Relaxed structures from a DFT study of the CsCl-type RuAl(110) / C11b WSi2(110) junction

They can include metastable forms and reference structures, such as a clean host or a free molecule. Learned potentials proposed many of the starting structures, and made any amorphous part.

One of the parted halves (80 Si and 40 W atoms), relaxed in r2SCAN with the first 48 atoms held:
120
Lattice="8.9892 0 0 0.5519 15.5851 0 0 0 33" pbc="T T F"
Si 0.81 0.236 24.043
Si 5.305 0.236 24.043
Si 3.123 1.528 24.043
Si 7.618 1.528 24.043
W 0.912 2.831 24.043
W 5.407 2.831 24.043
Si 3.195 4.133 24.043
Si 7.69 4.133 24.043
Si 1.014 5.425 24.043
Si 5.509 5.425 24.043
W 3.297 6.727 24.043
W 7.792 6.727 24.043
Si 1.086 8.029 24.043
Si 5.581 8.029 24.043
Si 3.399 9.321 24.043
Si 7.894 9.321 24.043
W 1.188 10.623 24.043
W 5.683 10.623 24.043
Si 3.471 11.925 24.043
Si 7.966 11.925 24.043
Si 1.29 13.217 24.043
Si 5.785 13.217 24.043
W 3.573 14.519 24.043
W 8.068 14.519 24.043
W 4.214 0.882 26.32
W 8.709 0.882 26.32
Si 2.003 2.184 26.32
Si 6.497 2.184 26.32
Si 4.316 3.477 26.32
Si 8.811 3.477 26.32
W 2.105 4.779 26.32
W 6.599 4.779 26.32
Si 4.388 6.081 26.32
Si 8.882 6.081 26.32
Si 2.207 7.373 26.32
Si 6.701 7.373 26.32
W 4.49 8.675 26.32
W 8.984 8.675 26.32
Si 2.279 9.977 26.32
Si 6.773 9.977 26.32
Si 4.592 11.269 26.32
Si 9.086 11.269 26.32
W 2.381 12.571 26.32
W 6.875 12.571 26.32
Si 4.664 13.873 26.32
Si 9.158 13.873 26.32
Si 2.483 15.165 26.32
Si 6.977 15.165 26.32
Si 1.963 2.19 17.172
Si 6.458 2.19 17.172
Si 4.358 3.466 17.172
Si 8.852 3.467 17.171
Si 4.349 6.086 17.172
Si 8.844 6.087 17.171
Si 2.248 7.362 17.172
Si 6.743 7.363 17.171
Si 2.24 9.983 17.171
Si 6.734 9.983 17.172
Si 4.633 11.259 17.172
Si 9.128 11.259 17.171
Si 4.624 13.878 17.171
Si 9.119 13.879 17.172
Si 2.524 15.155 17.171
Si 7.018 15.156 17.172
W 4.215 0.88 17.326
W 8.709 0.88 17.325
W 2.106 4.777 17.326
W 6.6 4.775 17.326
W 4.491 8.672 17.326
W 8.986 8.673 17.326
W 2.381 12.569 17.326
W 6.875 12.569 17.325
Si 0.812 0.233 19.47
Si 5.307 0.233 19.47
Si 3.123 1.528 19.47
Si 7.618 1.528 19.47
W 0.913 2.829 19.521
W 5.408 2.828 19.522
Si 3.198 4.13 19.47
Si 7.692 4.13 19.47
Si 1.014 5.424 19.47
Si 5.509 5.424 19.47
W 3.299 6.725 19.522
W 7.793 6.725 19.521
Si 1.088 8.026 19.47
Si 5.583 8.026 19.47
Si 3.399 9.321 19.47
Si 7.893 9.32 19.47
W 1.189 10.621 19.521
W 5.683 10.621 19.522
Si 3.473 11.922 19.47
Si 7.968 11.923 19.469
Si 1.29 13.217 19.47
Si 5.784 13.216 19.47
W 3.574 14.518 19.521
W 8.069 14.517 19.522
W 4.214 0.881 21.78
W 8.709 0.881 21.78
Si 2.01 2.18 21.763
Si 6.505 2.18 21.763
Si 4.309 3.479 21.763
Si 8.804 3.479 21.763
W 2.105 4.778 21.78
W 6.6 4.778 21.78
Si 4.396 6.076 21.763
Si 8.89 6.076 21.763
Si 2.2 7.376 21.763
Si 6.695 7.376 21.763
W 4.491 8.674 21.779
W 8.985 8.674 21.78
Si 2.286 9.973 21.763
Si 6.781 9.973 21.763
Si 4.585 11.272 21.763
Si 9.08 11.272 21.763
W 2.381 12.571 21.78
W 6.876 12.571 21.78
Si 4.671 13.869 21.763
Si 9.166 13.869 21.763
Si 2.476 15.168 21.763
Si 6.97 15.168 21.763
